Relaxed structures: amorphous Hf56Si37Al7 oxide

A learned potential made each cell by melting and quenching, and DFT then relaxed it at 0 K.

A cell of the glass, with its volume free (Al2Hf19O67Si13), relaxed in r2SCAN+rVV10:
101
Lattice="11.017 0 0 0 11.017 0 0 0 11.017" pbc="T T T"
O 3.075 1.469 0.245
O 4.18 4.256 0.21
O 5.928 2.13 0.332
O 10.648 8.935 0.267
O 3.916 6.774 0.507
Si 2.741 7.953 0.627
O 3.317 9.441 0.681
Hf 2.357 3.195 0.898
O 8.574 7.249 0.911
O 0.46 2.814 1.249
Si 7.795 5.862 1.296
Hf 7.081 8.618 1.663
O 8.034 10.299 1.706
Si 6.096 2.19 1.948
Hf 4.659 5.309 1.92
O 6.406 6.505 1.945
O 1.779 7.518 1.878
Hf 10.503 7.949 1.928
O 10.096 0.777 2.315
O 7.648 1.855 2.294
O 5.666 3.679 2.448
O 2.763 4.556 2.436
O 8.517 4.986 2.392
Si 8.529 0.532 2.592
Si 11.004 2.086 2.614
O 5.186 1.051 2.719
O 10.99 6.127 2.714
O 0.168 9.31 3.102
O 8.779 8.053 3.236
O 5.684 8.955 3.167
O 1.405 1.768 3.4
O 2.813 9.985 3.427
O 10.07 3.002 3.549
O 4.091 6.519 3.453
Hf 1.982 6.164 3.607
Hf 9.882 4.905 3.833
Hf 4.624 10.59 3.85
O 8.242 0.1 4.149
Si 1.423 9.432 4.083
O 0.75 4.93 4.675
Hf 5.322 7.452 4.753
Si 8.66 7.78 4.817
O 1.732 7.953 4.752
O 0.972 10.517 5.195
Hf 1.795 1.268 5.266
O 9.093 6.216 5.268
O 7.158 8.015 5.274
Si 7.446 0.322 5.511
O 3.668 0.42 5.526
O 5.981 10.604 5.546
O 2.759 5.855 5.663
O 4.219 8.646 5.85
O 0.303 2.726 5.918
O 9.638 8.528 5.877
O 7.218 1.839 6.028
O 5.625 6.167 6.253
O 2.945 2.857 6.425
Hf 1.5 4.436 6.492
Hf 2.475 7.474 6.846
O 8.331 10.812 6.795
Hf 4.425 10.304 7.144
O 0.9 0.894 7.217
Al 9.551 9.661 7.236
O 10.65 4.981 7.303
Si 10.973 2.204 7.435
Hf 9.745 6.772 7.373
O 0.595 7.605 7.38
O 2.513 9.567 7.402
Si 3.666 2.29 7.79
O 9.502 1.967 7.947
Hf 7.556 1.6 7.973
O 5.287 1.972 8.014
Hf 5.934 6.815 8.009
O 3.084 0.781 8.055
O 6.032 8.953 8.127
O 0.005 10.031 8.132
O 2.01 5.575 8.156
Si 1.563 10.722 8.156
O 3.954 7.224 8.308
O 0.895 3.09 8.4
O 7.93 5.892 8.411
O 9.192 8.444 8.441
O 3.503 3.394 8.964
O 7.251 3.382 8.994
O 7.115 0.105 9.216
O 5.325 5.302 9.202
Hf 0.258 4.775 9.37
O 10.488 6.583 9.427
Si 8.084 4.696 9.548
Hf 0.171 8.477 9.519
Si 6.129 9.87 9.531
O 4.586 10.454 9.455
Hf 3.342 5.745 9.721
O 1.708 10.45 9.747
Hf 5.356 3.276 9.861
O 9.515 4.139 9.952
O 1.98 7.568 10.209
Al 3.202 10.836 10.643
O 1.749 4.704 10.697
O 6.394 8.977 10.845
O 7.315 5.067 10.959

A cell of the glass, with its volume free (Al2Hf19O65Si12), relaxed in r2SCAN+rVV10:
98
Lattice="10.8259 0 0 0 10.8259 0 0 0 10.8259" pbc="T T T"
O 9.341 0.294 0.085
O 8.147 2.529 0.066
O 1.604 6.722 0.426
O 3.485 3.983 0.685
O 5.068 6.521 0.704
Si 0.618 5.516 0.782
O 9.838 6.082 0.789
Hf 2.086 8.617 0.915
O 0.007 9.056 0.856
O 7.036 0.473 1.144
O 7.271 8.159 1.261
Si 1.572 1.377 1.399
O 1.918 10.632 1.594
Hf 9.344 7.821 1.655
Si 6.113 7.111 1.809
Hf 8.769 1.621 1.894
O 0.098 1.767 1.912
O 9.261 3.755 1.968
O 1.184 4.697 2.088
O 2.675 1.947 2.459
O 6.797 5.868 2.572
O 4.908 0.254 2.675
Hf 3.228 3.979 2.652
O 2.813 8.605 2.746
Hf 6.758 9.909 2.688
O 5.334 8.177 2.754
O 8.856 10.561 2.785
O 10.792 7.143 2.863
O 5.042 3.163 2.996
Hf 10.758 3.54 3.345
Si 5.365 1.654 3.503
O 8.457 8.313 3.542
Hf 2.961 10.707 3.495
O 6.99 1.486 3.554
O 4.056 5.6 3.632
O 9.434 2.158 3.982
Al 9.562 9.714 4.134
Hf 3.821 7.596 4.192
O 0.404 9.253 4.2
O 2.052 3.641 4.309
Hf 6.069 5.241 4.329
Si 0.361 7.622 4.377
O 6.475 9.668 4.64
O 1.823 0.781 4.811
O 4.398 1.293 4.8
O 10.589 4.832 4.818
O 1.845 6.97 4.791
O 3.751 9.46 4.964
O 7.814 5.864 5.166
O 5.591 7.084 5.182
O 6.373 3.566 5.285
Hf 7.99 2.481 5.368
O 10.077 7.252 5.497
Hf 7.576 7.914 5.473
Hf 1.613 5.049 5.744
O 8.919 9.596 5.763
Hf 2.747 1.766 6.194
Hf 5.177 10.081 6.296
O 7.62 0.873 6.428
O 9.116 3.549 6.529
Hf 9.341 5.548 6.565
O 1.536 3.257 6.812
O 10.322 0.447 6.917
O 3.252 5.56 6.896
Si 8.805 10.729 6.919
O 6.748 9.031 7.031
O 4.588 0.917 7.294
O 0.433 5.514 7.315
O 4.418 3.305 7.416
O 8.269 7.109 7.441
O 4.197 9.098 7.639
O 1.996 0.717 7.685
Si 3.728 4.633 8.085
Si 0.49 0.607 8.21
Si 5.076 2.065 8.313
Hf 0.313 3.834 8.523
O 8.496 10.332 8.478
O 6.608 2.004 8.708
O 9.292 4.646 8.797
Hf 7.557 8.418 8.766
O 10.753 1.949 8.903
O 2.517 3.997 9.083
O 4.78 5.162 9.174
O 5.796 7.511 9.296
Al 4.686 9.025 9.282
O 0.363 10.145 9.255
O 6.18 9.977 9.603
O 4.26 2.118 9.721
Hf 7.448 0.718 10.022
Si 5.699 6.088 10.096
O 9.045 8.532 10.201
Si 3.063 3.006 10.336
O 7.166 5.511 10.385
Si 10.089 9.793 10.389
O 0.299 4.34 10.521
O 3.481 8.974 10.502
Hf 8.797 4.405 10.717
O 1.909 1.954 10.755

A cell of the glass, with its volume free (Al2Hf19O67Si13), relaxed in r2SCAN+rVV10:
101
Lattice="10.858 0 0 0 10.858 0 0 0 10.858" pbc="T T T"
O 2.409 8.602 0.069
Al 5.516 6.685 0.184
O 2.131 3.036 0.264
O 7.632 9.3 0.268
O 10.422 8.931 0.419
O 1.45 0.033 0.542
Hf 0.391 1.683 0.812
Si 1.066 9.351 0.775
O 7.636 1.715 0.867
O 1.976 5.928 0.939
Hf 8.909 7.509 0.881
O 4.952 1.536 0.974
O 7.02 6.552 1.109
O 10.317 3.706 1.199
Hf 8.472 10.852 1.245
O 4.637 6.354 1.686
Hf 2.943 7.439 1.739
Hf 3.305 2.756 2.044
O 10.074 0.779 2.195
O 5.217 3.851 2.183
O 9.332 6.044 2.226
Hf 6.47 2.215 2.333
O 1.381 8.809 2.302
O 7.752 3.999 2.374
Si 9.352 4.438 2.363
O 8.859 8.889 2.524
O 1.518 1.836 2.565
Hf 6.263 5.494 2.782
O 7.251 0.34 2.949
O 4.045 8.806 2.874
O 2.638 4.252 3.023
O 4.312 1.584 3.415
O 2.361 6.945 3.65
O 10.008 4.081 3.809
Hf 0.276 0.853 3.964
O 6.221 7.692 4.021
Si 9.402 8.801 4.034
Si 4.978 8.708 4.15
O 10.771 9.676 4.213
O 2.544 10.601 4.192
Hf 1.83 8.764 4.416
Si 3.972 0.473 4.519
O 6.688 2.449 4.478
O 5.085 5.087 4.534
Hf 3.034 5.293 4.579
O 9.599 7.294 4.599
O 5.263 10.276 4.646
O 7.533 5.539 4.717
O 9.37 1.142 4.824
Hf 7.557 0.572 4.931
O 8.2 9.329 5.085
Hf 9.969 5.265 5.38
O 3.951 8.2 5.399
O 1.165 1.704 5.451
O 1.113 5.65 5.61
Hf 7.568 7.353 5.648
Hf 6.464 3.993 5.718
O 2.919 3.627 5.751
O 3.752 1.133 5.996
Si 2.488 2.128 6.192
O 1.297 9.016 6.287
O 8.369 3.85 6.421
O 6.646 1.001 6.701
O 3.485 5.983 6.675
O 10.733 4.01 6.921
O 8.911 6.468 6.88
Si 4.288 7.389 6.853
O 5.95 7.397 6.88
Hf 1.876 4.688 7.347
O 5.588 4.107 7.489
O 2.055 2.478 7.69
Si 9.338 3.531 7.703
Si 0.752 9.422 7.764
O 10.57 10.691 7.902
Si 6.578 0.251 8.093
O 9.25 1.984 8.122
O 3.635 8.059 8.13
O 0.049 8.101 8.349
O 7.822 10.072 8.289
O 5.365 10.012 8.383
O 1.986 10.068 8.594
Hf 9.832 6.484 8.737
O 3.278 4.139 8.887
Si 4.909 4.424 8.936
O 9.194 4.516 8.946
O 0.913 5.429 8.915
Si 10.23 1.001 8.958
O 6.437 1.159 9.429
Al 2.447 2.386 9.402
Hf 6.892 8.732 9.417
Hf 3.634 9.52 9.417
O 5.291 5.856 9.544
O 3.774 1.18 9.594
O 0.628 1.954 9.561
O 8.197 7.285 9.604
O 5.349 3.359 10.077
Si 5.188 1.771 10.242
O 9.692 0.637 10.455
O 5.138 8.334 10.471
O 10.231 6.308 10.755
Hf 0.747 4.897 10.855

A cell of the glass, with its volume free (Al2Hf19O67Si13), relaxed in r2SCAN+rVV10:
101
Lattice="11.0172 0 0 0 11.0172 0 0 0 11.0172" pbc="T T T"
Hf 6.564 6.053 0.096
O 8.496 1.33 0.306
Hf 10.137 2.34 0.293
Hf 4.087 8.692 0.355
Si 2.383 3.152 0.494
Si 1.033 8.2 0.501
Si 7.098 0.696 0.666
O 8.44 6.914 0.712
O 0.158 0.563 1.018
O 5.906 1.692 1.049
O 6.199 4.466 1.034
O 0.023 7.072 0.984
O 3.729 2.62 1.198
O 5.491 7.43 1.216
O 1.027 3.132 1.386
O 9.657 9.343 1.428
O 1.558 9.343 1.494
O 7.249 10.543 1.77
O 9.739 3.464 1.99
O 4.585 9.762 1.954
Hf 9.55 6.993 2.41
Si 8.438 9.723 2.437
Hf 5.446 3.139 2.548
Hf 0.221 10.416 2.677
O 7.407 2.827 2.957
O 8.411 5.466 3.03
O 7.939 8.274 3.031
Si 8.582 3.859 3.116
O 4.198 4.702 3.114
Hf 5.627 8.193 3.129
Hf 0.382 3.586 3.313
O 0.152 5.699 3.405
O 0.099 1.351 3.64
O 4.745 1.553 3.559
O 10.79 8.489 3.603
O 2.146 0.009 3.674
O 9.22 10.485 3.665
O 3.75 8.464 3.99
Hf 4.28 10.744 3.968
O 5.762 6.623 4.274
O 6.111 9.738 4.306
O 1.956 2.837 4.355
O 9.637 3.63 4.392
Si 4.916 5.267 4.423
Si 1.503 1.289 4.489
O 6.036 4.082 4.681
Si 0.29 6.168 4.988
Hf 9.548 9.013 5.164
O 1.79 6.653 5.37
O 9.962 6.947 5.508
Al 2.953 8.045 5.503
O 0.398 4.695 5.765
O 4.011 5.334 5.769
O 7.805 8.425 5.867
O 4.37 10.582 5.917
O 1.418 0.801 6.04
Al 9.689 3.712 6.241
Si 6.597 3.763 6.206
O 1.867 9.156 6.228
O 8.038 3.172 6.255
Hf 5.845 9.286 6.38
O 10.504 10.118 6.437
O 4.332 7.903 6.607
Hf 2.322 4.798 6.722
O 5.541 2.692 6.786
Si 1.052 10.369 6.769
O 10.598 2.437 6.946
O 2.836 2.676 7.045
O 6.555 5.247 6.963
Hf 8.161 6.852 7.191
O 9.425 5.025 7.525
Si 4.306 2.857 7.781
Hf 4.923 6.321 7.825
O 6.475 7.667 7.831
O 6.56 10.336 7.903
Hf 1.047 2.092 8.024
O 2.616 6.39 7.97
O 4.096 4.41 8.164
O 9.392 7.947 8.204
O 1.352 10.912 8.294
O 1.256 4.159 8.448
O 4.56 1.895 9.032
Si 9.494 5.103 9.16
O 8.129 6.005 9.438
Si 6.525 9.794 9.402
Hf 1.709 5.774 9.611
O 10.723 6.131 9.616
O 10.992 1.473 9.673
O 5.126 6.271 9.784
O 5.165 8.999 9.804
O 9.619 3.789 10.046
O 7.839 9.151 10.078
Hf 9.392 7.948 10.179
O 0.266 9.036 10.287
O 6.267 0.129 10.373
O 2.293 1.934 10.376
Hf 1.171 10.964 10.381
O 3.157 10.545 10.72
Hf 4.33 1.188 10.797
O 2.369 7.524 10.831
O 2.533 4.624 10.931
